Relaxed crystal structures

Cs2NaSbSe4 (Fddd), relaxed in r2SCAN+rVV10:
{"group": "Fddd", "origin": 2, "cell": {"a": 6.645, "b": 14.105, "c": 25.746}, "sites": [["Sb", "8a", 0.125, 0.125, 0.125], ["Na", "8b", 0.125, 0.125, 0.625], ["Cs", "16g", 0.125, 0.125, 0.4461], ["Se", "32h", 0.337, 0.0198, 0.18]]}

CsSbBSe3 (C2/m), relaxed in r2SCAN+rVV10:
{"group": "C2/m", "cell": {"a": 13.14, "b": 7.806, "c": 8.659, "beta": 124.83}, "sites": [["Cs", "4i", 0.0771, 0.5, 0.8152], ["B", "4i", 0.076, 0, 0.034], ["Sb", "4i", 0.1505, 0, 0.4278], ["Se", "8j", 0.1732, 0.2108, 0.2182], ["Se", "4i", 0.091, 0, 0.8088]]}

CsSb2BSe5 (P-1), relaxed in r2SCAN+rVV10:
{"group": "P-1", "cell": {"a": 5.764, "b": 5.76, "c": 17.777, "alpha": 85.63, "beta": 94.06, "gamma": 84.02}, "sites": [["Cs", "2i", 0.7679, 0.3203, 0.3979], ["Sb", "2i", 0.7597, 0.9313, 0.1123], ["Sb", "2i", 0.2393, 0.4519, 0.1136], ["B", "2i", 0.1072, 0.7071, 0.2987], ["Se", "2i", 0.7774, 0.4823, 0.0857], ["Se", "2i", 0.2968, 0.9963, 0.0972], ["Se", "2i", 0.8096, 0.8906, 0.2588], ["Se", "2i", 0.2667, 0.4253, 0.2603], ["Se", "2i", 0.2066, 0.7587, 0.3999]]}

CsSrSbSe4 (P21), relaxed in r2SCAN+rVV10:
{"group": "P2_1", "cell": {"a": 7.231, "b": 7.345, "c": 10.105, "beta": 114.59}, "sites": [["Cs", "2a", 0.1958, 0.76, 0.4369], ["Sr", "2a", 0.3174, 0.2425, 0.054], ["Sb", "2a", 0.8869, 0.2761, 0.1784], ["Se", "2a", 0.8463, 0.3274, 0.9251], ["Se", "2a", 0.2511, 0.2718, 0.3462], ["Se", "2a", 0.691, 0.5262, 0.2262], ["Se", "2a", 0.7146, 0.9982, 0.2104]]}

CsCaSbSe4 (P21), relaxed in r2SCAN+rVV10:
{"group": "P2_1", "cell": {"a": 7.013, "b": 7.269, "c": 9.976, "beta": 113.59}, "sites": [["Cs", "2a", 0.1884, 0.76, 0.4396], ["Ca", "2a", 0.3156, 0.2406, 0.0518], ["Sb", "2a", 0.8807, 0.2805, 0.1701], ["Se", "2a", 0.8643, 0.3509, 0.9229], ["Se", "2a", 0.2514, 0.2729, 0.3389], ["Se", "2a", 0.6731, 0.5297, 0.2172], ["Se", "2a", 0.697, 1.0002, 0.1974]]}

CsCaSbSe4 (P21), relaxed in r2SCAN:
{"group": "P2_1", "cell": {"a": 7.097, "b": 7.349, "c": 10.139, "beta": 113.54}, "sites": [["Cs", "2a", 0.1877, 0.76, 0.4389], ["Ca", "2a", 0.3147, 0.2376, 0.0509], ["Sb", "2a", 0.8802, 0.2792, 0.1672], ["Se", "2a", 0.8672, 0.3517, 0.9251], ["Se", "2a", 0.2469, 0.2714, 0.3328], ["Se", "2a", 0.676, 0.5253, 0.215], ["Se", "2a", 0.6974, 0.0017, 0.1931]]}

Ba2SbBSe5 (C2/m), relaxed in r2SCAN+rVV10:
{"group": "C2/m", "cell": {"a": 26.751, "b": 4.24, "c": 10.154, "beta": 104.2}, "sites": [["Ba", "2a", 0, 0, 0], ["Ba", "2c", 0, 0, 0.5], ["Ba", "4i", 0.1703, 0, 0.3461], ["B", "4i", 0.0582, 0.5, 0.288], ["Sb", "4i", 0.2111, 0.5, 0.8364], ["Se", "4i", 0.9821, 0.5, 0.2405], ["Se", "4i", 0.0948, 0.5, 0.1427], ["Se", "4i", 0.0976, 0.5, 0.4782], ["Se", "4i", 0.2349, 0, 0.6697], ["Se", "4i", 0.1945, 0, 0.0249]]}

Ba2SbBSe5 (C2), relaxed in r2SCAN+rVV10:
{"group": "C2", "cell": {"a": 26.689, "b": 4.319, "c": 10.145, "beta": 104.3}, "sites": [["Ba", "2a", 0, 0, 0], ["Ba", "2b", 0, -0.0005, 0.5], ["Ba", "4c", 0.1695, 0.9968, 0.3464], ["Sb", "4c", 0.2114, 0.6238, 0.8385], ["B", "4c", 0.0582, 0.5003, 0.2883], ["Se", "4c", 0.018, 0.5, 0.7594], ["Se", "4c", 0.0947, 0.5, 0.1424], ["Se", "4c", 0.0977, 0.4988, 0.4789], ["Se", "4c", 0.1941, 0.0395, 0.0253], ["Se", "4c", 0.2371, 1.007, 0.666]]}

Ba3Sb2B2Se8 (C2/m), relaxed in r2SCAN+rVV10:
{"group": "C2/m", "cell": {"a": 30.469, "b": 4.255, "c": 6.833, "beta": 101.01}, "sites": [["Ba", "2a", 0, 0, 0], ["Ba", "4i", 0.1263, 0, 0.6001], ["Sb", "4i", 0.2865, 0, 0.7586], ["B", "4i", 0.4716, 0, 0.4763], ["Se", "4i", 0.1561, 0, 0.1353], ["Se", "4i", 0.2909, 0, 0.3849], ["Se", "4i", 0.4367, 0, 0.2047], ["Se", "4i", 0.4375, 0, 0.6909]]}

Ba4Sb2B2Se9 (P2/m), relaxed in r2SCAN+rVV10:
{"group": "P2/m", "cell": {"a": 17.256, "b": 4.319, "c": 6.72, "beta": 92.15}, "sites": [["Ba", "1a", 0, 0, 0], ["Ba", "1g", 0.5, 0, 0.5], ["Ba", "2m", 0.2174, 0, 0.5269], ["B", "2n", 0.0493, 0.5, 0.5052], ["Sb", "2n", 0.3702, 0.5, -0.0198], ["Se", "2n", 0.1089, 0.5, 0.7573], ["Se", "2n", 0.1101, 0.5, 0.2662], ["Se", "2m", 0.2695, 0, 0.0236], ["Se", "2n", 0.3641, 0.5, 0.588], ["Se", "1d", 0.5, 0, 0]]}

Ba3Sb2B2Se8 (C2/m), relaxed in r2SCAN+rVV10:
{"group": "C2/m", "cell": {"a": 28.814, "b": 4.273, "c": 7.545, "beta": 102.72}, "sites": [["Ba", "2a", 0, 0, 0], ["Ba", "4i", 0.1194, 0, 0.5847], ["B", "4i", -0.0011, 0.5, 0.3877], ["Sb", "4i", 0.2089, 0.5, 0.2661], ["Se", "4i", 0.0578, 0.5, 0.2995], ["Se", "4i", 0.0613, 0.5, 0.794], ["Se", "4i", 0.1487, 0, 0.1615], ["Se", "4i", 0.2067, 0.5, 0.606]]}

Ba3Sb2B4Se10 (C2), relaxed in r2SCAN+rVV10:
{"group": "C2", "cell": {"a": 24.066, "b": 4.314, "c": 10.156, "beta": 96.52}, "sites": [["Ba", "2b", 0, 0, 0.5], ["Ba", "4c", 0.1676, -0.0442, 0.8689], ["B", "4c", 0.0351, 0.4821, 0.1706], ["B", "4c", 0.0352, 0.4678, 0.8525], ["Sb", "4c", 0.2067, 0.553, 0.3571], ["Se", "4c", 0.0825, 0.4568, 0.0234], ["Se", "4c", 0.0751, 0.5186, 0.3422], ["Se", "4c", 0.0799, 0.4681, 0.7048], ["Se", "4c", 0.2331, -0.0407, 0.1699], ["Se", "4c", 0.1857, -0.0079, 0.5377]]}

Ba2SbBSe5 (P-1), relaxed in r2SCAN+rVV10:
{"group": "P-1", "cell": {"a": 13.532, "b": 4.243, "c": 10.161, "alpha": 89.86, "beta": 104.02, "gamma": 80.84}, "sites": [["Ba", "1a", 0, 0, 0], ["Ba", "1b", 0, 0, 0.5], ["Ba", "2i", 0.3406, 0.826, 0.346], ["Sb", "2i", 0.4218, 0.3146, 0.8364], ["B", "2i", 0.1164, 0.4406, 0.288], ["Se", "2i", 0.0358, 0.4815, 0.7595], ["Se", "2i", 0.1897, 0.4031, 0.1427], ["Se", "2i", 0.1954, 0.4003, 0.4781], ["Se", "2i", 0.3893, 0.8057, 0.0252], ["Se", "2i", 0.4694, 0.7683, 0.6696]]}

Ba2SbBSe5 (P21/m), relaxed in r2SCAN+rVV10:
{"group": "P2_1/m", "cell": {"a": 19.091, "b": 4.319, "c": 6.622, "beta": 91.71}, "sites": [["Ba", "2e", 0.1114, 0.25, 0.1373], ["Ba", "2e", 0.3039, 0.25, 0.6551], ["B", "2e", 0.1521, 0.75, 0.7263], ["Sb", "2e", 0.4492, 0.75, 0.2516], ["Se", "2e", 0.0539, 0.75, 0.7895], ["Se", "2e", 0.1868, 0.75, 0.4514], ["Se", "2e", 0.2241, 0.75, 0.945], ["Se", "2e", 0.3611, 0.25, 0.1742], ["Se", "2e", 0.4334, 0.75, 0.6367]]}

Ba2SbBSe5 (Cm), relaxed in r2SCAN+rVV10:
{"group": "Cm", "cell": {"a": 20.094, "b": 4.387, "c": 6.722, "beta": 110.13}, "sites": [["Ba", "2a", 0.1107, 0, 0.245], ["Ba", "2a", 0.3047, 0, 0.9465], ["B", "2a", 0.1497, 0.5, 0.8649], ["Sb", "2a", 0.4329, 0.5, 0.6552], ["Se", "2a", 0.0519, 0.5, 0.8571], ["Se", "2a", 0.1831, 0.5, 0.6253], ["Se", "2a", 0.2217, 0.5, 0.1494], ["Se", "2a", 0.346, 0, 0.5071], ["Se", "2a", 0.4323, 0.5, 0.0367]]}
